Relaxed structures: F-43m BP(100) on I4/mmm Ca4Sb2O(001)

2 cells of BP(100) on 1 of Ca4Sb2O(001), with [001] along [010]; the film is strained by +3.4% and +3.4% in the plane and −1.8% along its normal. The learned potential PET-MAD placed the film on the substrate, for up to three pairs of terminations. DFT then relaxed up to 6 Å on each side of the interface, with the rest of the substrate held and the rest of the film rigid, and the same atoms of each slab alone.

The interface (20 B, 12 Ca, 3 O, 20 P and 6 Sb atoms), relaxed in r2SCAN+rVV10:
61
Lattice="4.679 0 0 0 4.679 0 0 0 57.6" pbc="T T F"
Ca 0 0 6.654
Sb 2.336 2.341 6.89
O 0 4.677 9.123
Ca 0.001 2.338 9.18
Ca 2.338 4.676 9.179
Sb 2.339 2.339 11.447
Ca 0 0 11.869
Ca 2.339 2.339 14.623
Sb 0 0 15.045
Ca 2.339 0 17.309
Ca 0 2.339 17.309
O 2.339 2.339 17.309
Sb 0 0 19.573
Ca 2.339 2.339 19.995
Ca 0 0 22.749
Sb 2.339 2.339 23.172
O 4.678 0.001 25.196
Ca 0.007 2.341 25.365
Ca 2.338 4.672 25.364
Sb 2.38 2.299 27.603
Ca 4.641 0.039 28.401
B 1.939 2.741 29.779
P 0.579 1.719 30.57
P 2.961 4.101 30.57
B 1.795 0.552 31.735
B 4.127 2.885 31.734
P 2.95 1.73 32.838
P 0.599 4.08 32.832
B 4.117 0.563 33.959
B 1.778 2.902 33.951
P 0.605 1.736 35.069
P 2.944 4.075 35.069
B 1.775 0.565 36.189
B 4.115 2.905 36.189
P 2.945 1.735 37.301
P 0.605 4.074 37.301
B 4.115 0.565 38.412
B 1.775 2.905 38.412
P 0.605 1.735 39.524
P 2.945 4.074 39.524
B 1.775 0.565 40.636
B 4.115 2.905 40.636
P 2.945 1.735 41.748
P 0.605 4.074 41.748
B 4.115 0.565 42.859
B 1.775 2.905 42.859
P 0.605 1.735 43.971
P 2.945 4.074 43.971
B 1.775 0.565 45.083
B 4.115 2.905 45.083
P 2.945 1.735 46.195
P 0.605 4.074 46.195
B 4.117 0.568 47.31
B 1.778 2.906 47.302
P 0.614 1.746 48.41
P 2.942 4.07 48.412
B 1.777 0.569 49.537
B 4.117 2.907 49.539
P 2.874 1.809 50.716
P 0.68 4.004 50.72
B 4.114 0.565 50.976

The strained slab of F-43m BP(100) alone (20 B and 20 P atoms), relaxed in r2SCAN+rVV10:
40
Lattice="4.679 0 0 0 4.679 0 0 0 34.56" pbc="T T F"
B 1.783 2.893 6.966
P 0.534 1.643 7.139
P 3.033 4.143 7.14
B 1.783 0.553 8.371
B 4.122 2.892 8.37
P 2.962 1.713 9.48
P 0.603 4.071 9.48
B 4.122 0.552 10.605
B 1.782 2.892 10.591
P 0.614 1.723 11.713
P 2.951 4.06 11.713
B 1.782 0.552 12.831
B 4.122 2.891 12.831
P 2.952 1.722 13.943
P 0.612 4.061 13.943
B 4.122 0.552 15.054
B 1.782 2.891 15.054
P 0.612 1.722 16.166
P 2.952 4.061 16.166
B 1.782 0.552 17.278
B 4.122 2.891 17.278
P 2.952 1.722 18.39
P 0.612 4.061 18.39
B 4.122 0.552 19.502
B 1.782 2.891 19.502
P 0.612 1.722 20.613
P 2.952 4.061 20.613
B 1.782 0.552 21.725
B 4.122 2.891 21.725
P 2.952 1.722 22.837
P 0.612 4.061 22.837
B 1.785 2.893 23.944
B 4.124 0.555 23.952
P 0.621 1.732 25.052
P 2.949 4.056 25.053
B 1.784 0.555 26.179
B 4.124 2.894 26.181
P 2.881 1.796 27.358
P 0.687 3.99 27.362
B 4.121 0.552 27.618

The interface (20 B, 12 Ca, 3 O, 20 P and 6 Sb atoms), relaxed in r2SCAN+rVV10:
61
Lattice="4.679 0 0 0 4.679 0 0 0 60.48" pbc="T T F"
Ca 0 0 7.337
Sb 2.336 2.341 7.573
O 0 4.677 9.806
Ca 0.001 2.338 9.863
Ca 2.338 4.676 9.862
Sb 2.339 2.339 12.13
Ca 0 0 12.552
Ca 2.339 2.339 15.306
Sb 0 0 15.728
Ca 2.339 0 17.992
Ca 0 2.339 17.992
O 2.339 2.339 17.992
Sb 0 0 20.256
Ca 2.339 2.339 20.679
Ca 0 0 23.433
Sb 2.339 2.339 23.855
O 0.008 0.009 25.77
Ca 4.655 2.345 26.043
Ca 2.344 4.656 26.042
Sb 2.286 2.285 28.258
Ca 0.579 0.61 30.159
P 3.256 3.283 30.337
B 3.693 2.378 31.992
B 2.348 3.723 31.991
P 3.007 0.72 32.902
P 0.69 3.039 32.902
B 1.791 1.823 34.071
B 4.261 4.293 34.05
P 3.027 3.058 35.134
P 0.684 0.716 35.23
B 4.185 1.897 36.3
B 1.865 4.217 36.3
P 3.025 0.717 37.417
P 0.685 3.057 37.417
B 1.855 1.887 38.529
B 4.194 4.227 38.529
P 0.685 0.717 39.641
P 3.025 3.057 39.641
B 4.194 1.887 40.753
B 1.855 4.227 40.753
P 3.025 0.717 41.864
P 0.685 3.057 41.864
B 1.855 1.887 42.976
B 4.194 4.227 42.976
P 0.685 0.717 44.088
P 3.025 3.057 44.088
B 4.194 1.887 45.2
B 1.855 4.227 45.2
P 3.025 0.717 46.312
P 0.685 3.057 46.312
B 1.855 1.887 47.423
B 4.194 4.227 47.423
P 0.685 0.719 48.547
P 3.025 3.056 48.519
B 4.167 1.915 49.648
B 1.883 4.199 49.645
P 3.024 0.715 50.783
P 0.685 3.061 50.782
B 1.526 1.56 51.734
B 4.524 4.558 51.736
P 0.656 0.749 53.164

The strained slab of F-43m BP(100) alone (20 B and 20 P atoms), relaxed in r2SCAN+rVV10:
40
Lattice="4.679 0 0 0 4.679 0 0 0 35.84" pbc="T T F"
P 2.636 2.688 6.704
B 3.9 2.223 7.981
B 2.171 3.952 7.981
P 3.082 0.709 8.969
P 0.657 3.135 8.969
B 1.852 1.905 10.084
B 4.243 4.296 10.151
P 3.043 3.095 11.216
P 0.714 0.766 11.253
B 4.213 1.934 12.352
B 1.882 4.265 12.352
P 3.047 0.759 13.469
P 0.707 3.099 13.469
B 1.877 1.929 14.581
B 4.217 4.269 14.581
P 0.707 0.759 15.693
P 3.047 3.099 15.693
B 4.217 1.929 16.804
B 1.877 4.269 16.804
P 3.047 0.759 17.916
P 0.707 3.099 17.916
B 1.877 1.929 19.028
B 4.217 4.269 19.028
P 0.707 0.759 20.14
P 3.047 3.099 20.14
B 4.217 1.929 21.251
B 1.877 4.269 21.251
P 3.047 0.759 22.363
P 0.707 3.099 22.363
B 1.877 1.929 23.475
B 4.217 4.269 23.475
P 0.708 0.76 24.599
P 3.047 3.098 24.571
B 4.19 1.957 25.7
B 1.906 4.241 25.697
P 3.046 0.757 26.835
P 0.708 3.102 26.833
B 1.549 1.602 27.786
B 4.546 4.6 27.788
P 0.679 0.791 29.216
